Relaxed structures: P63/mmc NbSe2(0001) on F-43m BeSe(100)

15 cells of NbSe2(0001) on 12 of BeSe(100), with [11-20] along [001]; the film is strained by +3.0% and −0.9% in the plane and −0.7% along its normal. The learned potential PET-MAD placed the film on the substrate, for up to three pairs of terminations. DFT then relaxed up to 6 Å on each side of the interface, with the rest of the substrate held and the rest of the film rigid, and the same atoms of each slab alone.

The interface (84 Be, 30 Nb and 144 Se atoms), relaxed in r2SCAN+rVV10:
258
Lattice="-7.291 -7.291 0 7.291 -14.582 0 0 0 43.2" pbc="T T F"
Be -1.81 -16.403 7.537
Be 1.835 -12.757 7.537
Be -1.81 -9.112 7.537
Be -5.456 -5.466 7.537
Be 1.835 -5.466 7.537
Be -1.81 -1.821 7.537
Se 1.823 -18.058 7.611
Se 1.824 -14.748 7.612
Se -1.823 -14.413 7.611
Se 5.468 -14.413 7.611
Se -1.821 -11.102 7.612
Se 5.47 -11.102 7.612
Se -5.468 -10.768 7.611
Se 1.823 -10.768 7.611
Se -5.467 -7.457 7.612
Se 1.824 -7.457 7.612
Se -1.823 -7.122 7.611
Se -1.821 -3.812 7.612
Be 0.001 -14.582 8.948
Be -3.644 -10.936 8.948
Be 3.647 -10.936 8.948
Be -7.29 -7.291 8.948
Be 0.001 -7.291 8.948
Be -3.644 -3.645 8.948
Be 0.001 -18.232 8.95
Be 3.646 -14.586 8.95
Be 0.001 -10.941 8.95
Be -3.645 -7.295 8.95
Be 3.646 -7.295 8.95
Be 0.001 -3.65 8.95
Se 0.007 -20.053 10.257
Se -0.006 -16.406 10.254
Se 3.652 -16.408 10.257
Se -3.651 -12.761 10.254
Se 0.007 -12.762 10.257
Se 3.64 -12.761 10.254
Se -3.639 -9.117 10.257
Se -0.005 -9.115 10.254
Se 3.652 -9.117 10.257
Se -3.651 -5.47 10.254
Se 0.007 -5.471 10.257
Se -0.005 -1.824 10.254
Be -1.822 -16.405 11.543
Be 1.823 -16.404 11.533
Be -1.823 -12.759 11.533
Be 1.823 -12.759 11.543
Be 5.468 -12.759 11.533
Be -5.468 -9.113 11.533
Be -1.822 -9.114 11.543
Be 1.823 -9.113 11.533
Be -5.468 -5.468 11.543
Be -1.823 -5.468 11.533
Be 1.824 -5.468 11.543
Be -1.822 -1.823 11.543
Se 1.823 -18.227 12.817
Se -1.823 -14.582 12.817
Se 1.823 -14.582 12.817
Se 5.468 -14.582 12.817
Se -1.823 -10.937 12.817
Se 1.823 -10.937 12.817
Se 5.468 -10.937 12.817
Se -5.468 -7.291 12.817
Se -1.823 -7.291 12.817
Se 1.823 -7.291 12.817
Se -1.823 -3.646 12.817
Se 1.823 -3.646 12.817
Be 0 -18.227 14.105
Be 0 -14.582 14.105
Be 3.646 -14.582 14.105
Be -3.646 -10.937 14.105
Be 0 -10.937 14.105
Be 3.646 -10.937 14.105
Be -3.646 -7.291 14.105
Be 0 -7.291 14.105
Be 3.645 -7.291 14.105
Be -3.646 -3.646 14.105
Be 0 -3.646 14.105
Be 0 0 14.105
Se 0 -20.05 15.394
Se 0 -16.405 15.394
Se 3.646 -16.405 15.394
Se -3.646 -12.759 15.394
Se 0 -12.759 15.394
Se 3.646 -12.759 15.394
Se -3.646 -9.114 15.394
Se 0 -9.114 15.394
Se 3.646 -9.114 15.394
Se -3.646 -5.468 15.394
Se 0 -5.468 15.394
Se 0 -1.823 15.394
Be -1.823 -16.405 16.683
Be 1.823 -16.405 16.683
Be -1.823 -12.759 16.683
Be 1.823 -12.759 16.683
Be 5.468 -12.759 16.683
Be -5.468 -9.114 16.683
Be -1.823 -9.114 16.683
Be 1.823 -9.114 16.683
Be -5.468 -5.468 16.683
Be -1.823 -5.468 16.683
Be 1.823 -5.468 16.683
Be -1.823 -1.823 16.683
Se 1.823 -18.227 17.972
Se -1.823 -14.582 17.972
Se 1.823 -14.582 17.972
Se 5.468 -14.582 17.972
Se -1.823 -10.937 17.972
Se 1.823 -10.937 17.972
Se 5.468 -10.937 17.972
Se -5.468 -7.291 17.972
Se -1.823 -7.291 17.972
Se 1.823 -7.291 17.972
Se -1.823 -3.646 17.972
Se 1.823 -3.646 17.972
Be -3.642 -10.934 19.235
Be -0.005 -7.29 19.235
Be 3.652 -7.302 19.239
Be -0.009 -3.632 19.242
Be 0 -21.859 19.263
Be 0.002 -18.207 19.29
Be 3.645 -18.218 19.285
Be 0.001 -14.592 19.281
Be 3.645 -14.605 19.29
Be -0.004 -10.969 19.258
Be 3.646 -10.949 19.26
Be -3.642 -7.257 19.26
Se -3.622 -12.767 20.483
Se 3.63 -12.766 20.545
Se -3.633 -9.097 20.479
Se -0.016 -9.126 20.476
Se 3.637 -9.115 20.514
Se -0.031 -5.458 20.488
Se 0.008 -1.82 20.52
Se 0.016 -20.043 20.55
Se -0.009 -16.383 20.605
Se 3.654 -16.428 20.61
Se -0.006 -12.781 20.573
Se -3.641 -5.447 20.582
Be 1.819 -5.462 21.704
Be 5.466 -12.755 21.829
Be -5.444 -9.115 21.776
Be -1.824 -9.113 21.775
Be 1.798 -9.109 21.764
Be -1.876 -16.39 21.877
Be 1.82 -16.404 21.937
Be -1.851 -12.759 21.857
Be 1.819 -12.775 21.886
Be -5.463 -5.464 21.899
Be -1.802 -5.477 21.872
Be -1.768 -1.832 21.884
Se -5.19 -10.96 22.965
Se 1.545 -7.263 22.958
Se 5.632 -14.572 23.121
Se -1.854 -10.9 23.084
Se 1.846 -10.884 23.114
Se 5.294 -10.931 23.118
Se -5.497 -7.344 23.134
Se -1.797 -7.338 23.109
Se 1.814 -18.252 23.235
Se 1.815 -14.559 23.23
Se -1.992 -14.548 23.203
Se -1.647 -3.68 23.211
Be -0.134 -18.42 24.049
Be 3.762 -14.411 24.046
Be -0.01 -10.544 24.027
Be 3.33 -7.233 24.008
Be 0.322 -3.723 24.032
Be -3.645 -7.697 24.056
Se -0.093 -9.709 26.129
Se -3.585 -8.652 26.114
Se 0.826 -13.069 26.202
Se -2.544 -12.125 26.185
Se 3.281 -10.627 26.183
Se -7.005 -7.7 26.2
Se 2.48 -7.245 26.198
Se -1.105 -6.216 26.203
Se -4.493 -5.252 26.191
Se 1.145 -3.795 26.206
Se -0.533 -18.908 26.256
Se 1.833 -16.456 26.34
Se -1.511 -15.513 26.259
Se 4.15 -14.041 26.279
Se -2.157 -2.822 26.292
Nb -4.501 -12.502 27.806
Nb -2.105 -10.144 27.774
Nb -5.546 -9.092 27.816
Nb 0.336 -7.68 27.752
Nb -3.1 -6.698 27.836
Nb 0.936 -20.421 27.871
Nb -0.166 -16.901 27.939
Nb 5.712 -15.512 27.918
Nb 2.167 -14.439 27.949
Nb -1.076 -13.55 27.892
Nb 4.667 -11.989 27.851
Nb 1.37 -11.151 27.859
Nb 3.851 -8.758 27.876
Nb -0.751 -4.284 27.919
Nb 3.26 -17.974 27.957
Se -0.13 -9.643 29.387
Se -3.531 -8.711 29.406
Se 2.308 -7.22 29.397
Se 1.31 -3.807 29.442
Se -0.596 -18.956 29.467
Se 4.237 -14.004 29.48
Se -2.573 -12.059 29.472
Se -1.089 -6.317 29.486
Se 1.813 -16.466 29.581
Se -1.584 -15.47 29.593
Se 0.803 -13.003 29.596
Se 3.273 -10.639 29.559
Se -6.924 -7.743 29.551
Se -4.48 -5.343 29.586
Se -2.098 -2.837 29.616
Se 1.341 -18.413 32.533
Se -2.062 -17.441 32.533
Se 3.771 -15.983 32.533
Se 0.368 -15.011 32.533
Se -3.034 -14.039 32.533
Se 6.201 -13.553 32.533
Se 2.799 -12.581 32.533
Se -0.604 -11.608 32.533
Se -4.006 -10.636 32.533
Se 1.827 -9.178 32.533
Se -1.576 -8.206 32.533
Se -4.978 -7.234 32.533
Se 0.855 -5.776 32.533
Se -2.548 -4.803 32.533
Se -0.118 -2.373 32.533
Nb 0.867 -20.37 34.162
Nb 3.297 -17.94 34.162
Nb -0.105 -16.968 34.162
Nb 5.728 -15.509 34.162
Nb 2.325 -14.537 34.162
Nb -1.077 -13.565 34.162
Nb -4.48 -12.593 34.162
Nb 4.756 -12.107 34.162
Nb 1.353 -11.135 34.162
Nb -2.049 -10.163 34.162
Nb -5.452 -9.191 34.162
Nb 3.784 -8.704 34.162
Nb 0.381 -7.732 34.162
Nb -3.021 -6.76 34.162
Nb -0.591 -4.33 34.162
Se 1.339 -18.416 35.816
Se -2.063 -17.444 35.816
Se 3.77 -15.986 35.816
Se 0.367 -15.014 35.816
Se -3.035 -14.041 35.816
Se 6.2 -13.555 35.816
Se 2.797 -12.583 35.816
Se -0.605 -11.611 35.816
Se -4.008 -10.639 35.816
Se 1.825 -9.181 35.816
Se -1.577 -8.209 35.816
Se -4.98 -7.237 35.816
Se 0.853 -5.778 35.816
Se -2.549 -4.806 35.816
Se -0.119 -2.376 35.816

The strained slab of P63/mmc NbSe2(0001) alone (30 Nb and 60 Se atoms), relaxed in r2SCAN+rVV10:
90
Lattice="-7.291 -7.291 0 7.291 -14.582 0 0 0 23.04" pbc="T T F"
Se -0.598 -18.932 6.722
Se 1.831 -16.502 6.725
Se -1.57 -15.531 6.72
Se 4.263 -14.072 6.724
Se 0.858 -13.099 6.724
Se -2.542 -12.128 6.726
Se 3.292 -10.669 6.722
Se -0.112 -9.697 6.728
Se -3.516 -8.724 6.721
Se -6.915 -7.754 6.723
Se 2.32 -7.269 6.723
Se -1.085 -6.295 6.722
Se -4.487 -5.323 6.726
Se 1.347 -3.865 6.72
Se -2.056 -2.892 6.727
Nb 0.838 -20.372 8.383
Nb 3.272 -17.943 8.384
Nb -0.133 -16.97 8.384
Nb 5.708 -15.509 8.384
Nb 2.3 -14.536 8.383
Nb -1.104 -13.574 8.383
Nb -4.508 -12.596 8.383
Nb 4.733 -12.109 8.383
Nb 1.336 -11.139 8.384
Nb -2.08 -10.161 8.384
Nb -5.475 -9.197 8.383
Nb 3.764 -8.707 8.383
Nb 0.359 -7.728 8.384
Nb -3.043 -6.765 8.383
Nb -0.609 -4.335 8.383
Se -0.6 -18.928 10.025
Se 1.829 -16.497 10.022
Se -1.572 -15.527 10.027
Se 4.261 -14.068 10.023
Se 0.856 -13.095 10.023
Se -2.544 -12.123 10.021
Se 3.29 -10.665 10.025
Se -0.114 -9.693 10.02
Se -3.518 -8.72 10.026
Se -6.917 -7.75 10.024
Se 2.318 -7.265 10.024
Se -1.087 -6.29 10.025
Se -4.489 -5.32 10.022
Se 1.345 -3.86 10.026
Se -2.057 -2.889 10.021
Se 1.334 -18.426 12.993
Se -2.069 -17.454 12.993
Se 3.764 -15.995 12.993
Se 0.361 -15.023 12.993
Se -3.041 -14.051 12.993
Se 6.194 -13.565 12.993
Se 2.792 -12.593 12.993
Se -0.611 -11.621 12.993
Se -4.013 -10.649 12.993
Se 1.82 -9.191 12.993
Se -1.583 -8.219 12.993
Se -4.985 -7.246 12.993
Se 0.848 -5.788 12.993
Se -2.555 -4.816 12.993
Se -0.125 -2.386 12.993
Nb 0.86 -20.383 14.623
Nb 3.29 -17.952 14.623
Nb -0.112 -16.98 14.623
Nb 5.721 -15.522 14.623
Nb 2.318 -14.55 14.623
Nb -1.084 -13.578 14.623
Nb -4.487 -12.605 14.623
Nb 4.749 -12.119 14.623
Nb 1.346 -11.147 14.623
Nb -2.056 -10.175 14.623
Nb -5.459 -9.203 14.623
Nb 3.776 -8.717 14.623
Nb 0.374 -7.745 14.623
Nb -3.028 -6.773 14.623
Nb -0.598 -4.342 14.623
Se 1.332 -18.429 16.277
Se -2.07 -17.456 16.277
Se 3.762 -15.998 16.277
Se 0.36 -15.026 16.277
Se -3.042 -14.054 16.277
Se 6.193 -13.568 16.277
Se 2.79 -12.596 16.277
Se -0.612 -11.624 16.277
Se -4.015 -10.652 16.277
Se 1.818 -9.193 16.277
Se -1.584 -8.221 16.277
Se -4.987 -7.249 16.277
Se 0.846 -5.791 16.277
Se -2.556 -4.819 16.277
Se -0.126 -2.388 16.277

The interface (84 Be, 30 Nb and 144 Se atoms), relaxed in r2SCAN+rVV10:
258
Lattice="-7.291 -7.291 0 7.291 -14.582 0 0 0 44.8" pbc="T T F"
Se 1.819 -14.583 6.93
Se -1.826 -10.937 6.93
Se 5.465 -10.937 6.93
Se -5.472 -7.292 6.93
Se 1.819 -7.292 6.93
Se -1.826 -3.646 6.93
Be -0.479 -18.229 8.48
Be 0.468 -14.583 8.478
Be 3.166 -14.583 8.48
Be -3.177 -10.938 8.478
Be -0.479 -10.938 8.48
Be 4.114 -10.938 8.478
Be -6.823 -7.292 8.478
Be -4.125 -7.292 8.48
Be 0.468 -7.292 8.478
Be 3.166 -7.292 8.48
Be -3.177 -3.647 8.478
Be -0.479 -3.647 8.48
Se 0 -20.052 9.634
Se -0.004 -16.405 9.636
Se 3.646 -16.407 9.634
Se -3.649 -12.76 9.636
Se 0.001 -12.761 9.634
Se 3.642 -12.76 9.636
Se -3.645 -9.116 9.634
Se -0.004 -9.114 9.636
Se 3.646 -9.116 9.634
Se -3.649 -5.469 9.636
Se 0 -5.47 9.634
Se -0.004 -1.823 9.636
Be 1.821 -20.026 10.936
Be -1.825 -16.38 10.936
Be 1.821 -16.432 10.931
Be 5.466 -16.38 10.936
Be -1.824 -12.787 10.931
Be 5.467 -12.787 10.931
Be 1.821 -12.735 10.936
Be -5.47 -9.141 10.931
Be -1.825 -9.089 10.936
Be 1.821 -9.141 10.931
Be -1.824 -5.496 10.931
Be 1.821 -5.444 10.936
Se 1.823 -18.228 12.225
Se -1.822 -14.582 12.225
Se 1.823 -14.586 12.203
Se 5.469 -14.582 12.225
Se -1.822 -10.94 12.203
Se 1.824 -10.937 12.225
Se 5.469 -10.94 12.203
Se -5.468 -7.295 12.203
Se -1.822 -7.291 12.225
Se 1.823 -7.295 12.203
Se -1.822 -3.649 12.203
Se 1.823 -3.646 12.225
Be 0 -18.227 13.493
Be 0 -14.582 13.493
Be 3.646 -14.582 13.493
Be -3.646 -10.937 13.493
Be 0 -10.937 13.493
Be 3.646 -10.937 13.493
Be -3.646 -7.291 13.493
Be 0 -7.291 13.493
Be 3.645 -7.291 13.493
Be -3.646 -3.646 13.493
Be 0 -3.646 13.493
Be 0 0 13.493
Se 0 -20.05 14.782
Se 0 -16.405 14.782
Se 3.646 -16.405 14.782
Se -3.646 -12.759 14.782
Se 0 -12.759 14.782
Se 3.646 -12.759 14.782
Se -3.646 -9.114 14.782
Se 0 -9.114 14.782
Se 3.646 -9.114 14.782
Se -3.646 -5.468 14.782
Se 0 -5.468 14.782
Se 0 -1.823 14.782
Be -1.823 -16.405 16.071
Be 1.823 -16.405 16.071
Be -1.823 -12.759 16.071
Be 1.823 -12.759 16.071
Be 5.468 -12.759 16.071
Be -5.468 -9.114 16.071
Be -1.823 -9.114 16.071
Be 1.823 -9.114 16.071
Be -5.468 -5.468 16.071
Be -1.823 -5.468 16.071
Be 1.823 -5.468 16.071
Be -1.823 -1.823 16.071
Se 1.823 -18.227 17.36
Se -1.823 -14.582 17.36
Se 1.823 -14.582 17.36
Se 5.468 -14.582 17.36
Se -1.823 -10.937 17.36
Se 1.823 -10.937 17.36
Se 5.468 -10.937 17.36
Se -5.468 -7.291 17.36
Se -1.823 -7.291 17.36
Se 1.823 -7.291 17.36
Se -1.823 -3.646 17.36
Se 1.823 -3.646 17.36
Be 0 -18.227 18.649
Be 0 -14.582 18.649
Be 3.646 -14.582 18.649
Be -3.646 -10.937 18.649
Be 0 -10.937 18.649
Be 3.646 -10.937 18.649
Be -3.646 -7.291 18.649
Be 0 -7.291 18.649
Be 3.645 -7.291 18.649
Be -3.646 -3.646 18.649
Be 0 -3.646 18.649
Be 0 0 18.649
Se 0 -20.049 19.939
Se 0.001 -16.404 19.925
Se 3.644 -16.404 19.941
Se -3.646 -12.76 19.926
Se -0.001 -12.76 19.945
Se 3.644 -12.76 19.923
Se -3.645 -9.115 19.94
Se 0.001 -9.114 19.923
Se 3.646 -9.113 19.944
Se -3.644 -5.467 19.92
Se 0.001 -5.469 19.942
Se -0.001 -1.824 19.921
Be -1.797 -16.404 21.218
Be 1.798 -16.403 21.218
Be -1.849 -12.759 21.22
Be 1.847 -12.762 21.218
Be 5.443 -12.761 21.211
Be -5.494 -9.117 21.21
Be -1.797 -9.113 21.213
Be 1.797 -9.113 21.218
Be -5.443 -5.465 21.209
Be -1.847 -5.467 21.213
Be 1.848 -5.47 21.219
Be -1.799 -1.825 21.212
Se -1.819 -18.232 22.514
Se 1.826 -18.227 22.517
Se -1.822 -14.582 22.527
Se 1.826 -14.582 22.529
Se 5.467 -14.585 22.513
Se -1.826 -10.932 22.521
Se 1.823 -10.938 22.52
Se -5.469 -7.29 22.502
Se -1.822 -7.289 22.514
Se 1.821 -7.292 22.528
Se -1.823 -3.645 22.518
Se 1.82 -3.646 22.521
Be 0.004 -21.416 23.669
Be 0.003 -18.701 23.679
Be 3.647 -17.77 23.693
Be 3.653 -15.049 23.697
Be 0.001 -14.118 23.701
Be -0.002 -11.391 23.692
Be -3.65 -10.46 23.687
Be 3.651 -10.486 23.686
Be 3.646 -7.762 23.698
Be -3.651 -7.743 23.673
Be -0.006 -6.826 23.695
Be -0.003 -4.103 23.694
Se 0.013 -20.064 25.207
Se 3.663 -16.412 25.23
Se -0.004 -12.749 25.23
Se -3.665 -9.093 25.213
Se 3.658 -9.131 25.225
Se -0.023 -5.464 25.228
Se 1.278 -13.999 28.41
Se 0.305 -10.576 28.43
Se -1.662 -3.768 28.384
Se 2.227 -17.391 28.477
Se -1.202 -16.392 28.481
Se 4.666 -14.953 28.464
Se -2.165 -13.015 28.481
Se 3.671 -11.534 28.454
Se -3.116 -9.614 28.548
Se -6.554 -8.608 28.452
Se 2.681 -8.111 28.479
Se -0.682 -7.173 28.457
Se -4.116 -6.191 28.462
Se 1.721 -4.725 28.475
Se -0.24 -19.782 28.565
Nb 2.694 -15.403 30.122
Nb -0.606 -14.394 30.112
Nb -4.131 -13.456 30.133
Nb 5.018 -13.02 30.147
Nb 1.69 -12.081 30.107
Nb -1.581 -11.066 30.126
Nb -5.139 -10.059 30.132
Nb 4.102 -9.584 30.112
Nb 0.711 -8.643 30.126
Nb -2.622 -7.577 30.125
Nb -6.036 -6.703 30.134
Nb -0.31 -5.165 30.108
Nb -3.531 -4.23 30.112
Nb -1.228 -1.871 30.113
Nb 0.297 -17.77 30.151
Se -0.234 -19.789 31.749
Se -1.217 -16.376 31.746
Se -3.119 -9.604 31.73
Se 2.253 -17.386 31.768
Se 4.664 -14.974 31.778
Se 1.271 -13.987 31.807
Se -2.155 -13.015 31.751
Se 3.656 -11.522 31.766
Se 0.314 -10.583 31.791
Se -6.562 -8.615 31.777
Se 2.691 -8.124 31.767
Se -0.675 -7.161 31.768
Se -4.106 -6.182 31.761
Se 1.706 -4.73 31.759
Se -1.658 -3.772 31.819
Se 1.797 -19.374 34.797
Se -1.606 -18.402 34.797
Se 4.227 -16.944 34.797
Se 0.824 -15.971 34.797
Se -2.578 -14.999 34.797
Se 6.657 -14.513 34.797
Se 3.255 -13.541 34.797
Se -0.148 -12.569 34.797
Se -3.55 -11.597 34.797
Se 2.283 -10.139 34.797
Se -1.12 -9.166 34.797
Se -4.522 -8.194 34.797
Se 1.311 -6.736 34.797
Se -2.092 -5.764 34.797
Se 0.338 -3.334 34.797
Nb 0.351 -17.928 36.426
Nb 2.781 -15.498 36.426
Nb -0.621 -14.526 36.426
Nb -4.024 -13.553 36.426
Nb 5.212 -13.067 36.426
Nb 1.809 -12.095 36.426
Nb -1.593 -11.123 36.426
Nb -4.996 -10.151 36.426
Nb 4.239 -9.665 36.426
Nb 0.837 -8.693 36.426
Nb -2.565 -7.721 36.426
Nb -5.968 -6.749 36.426
Nb -0.135 -5.29 36.426
Nb -3.538 -4.318 36.426
Nb -1.107 -1.888 36.426
Se 1.795 -19.377 38.08
Se -1.607 -18.404 38.08
Se 4.226 -16.946 38.08
Se 0.823 -15.974 38.08
Se -2.579 -15.002 38.08
Se 6.656 -14.516 38.08
Se 3.253 -13.544 38.08
Se -0.149 -12.572 38.08
Se -3.552 -11.6 38.08
Se 2.281 -10.141 38.08
Se -1.121 -9.169 38.08
Se -4.524 -8.197 38.08
Se 1.309 -6.739 38.08
Se -2.093 -5.767 38.08
Se 0.337 -3.336 38.08
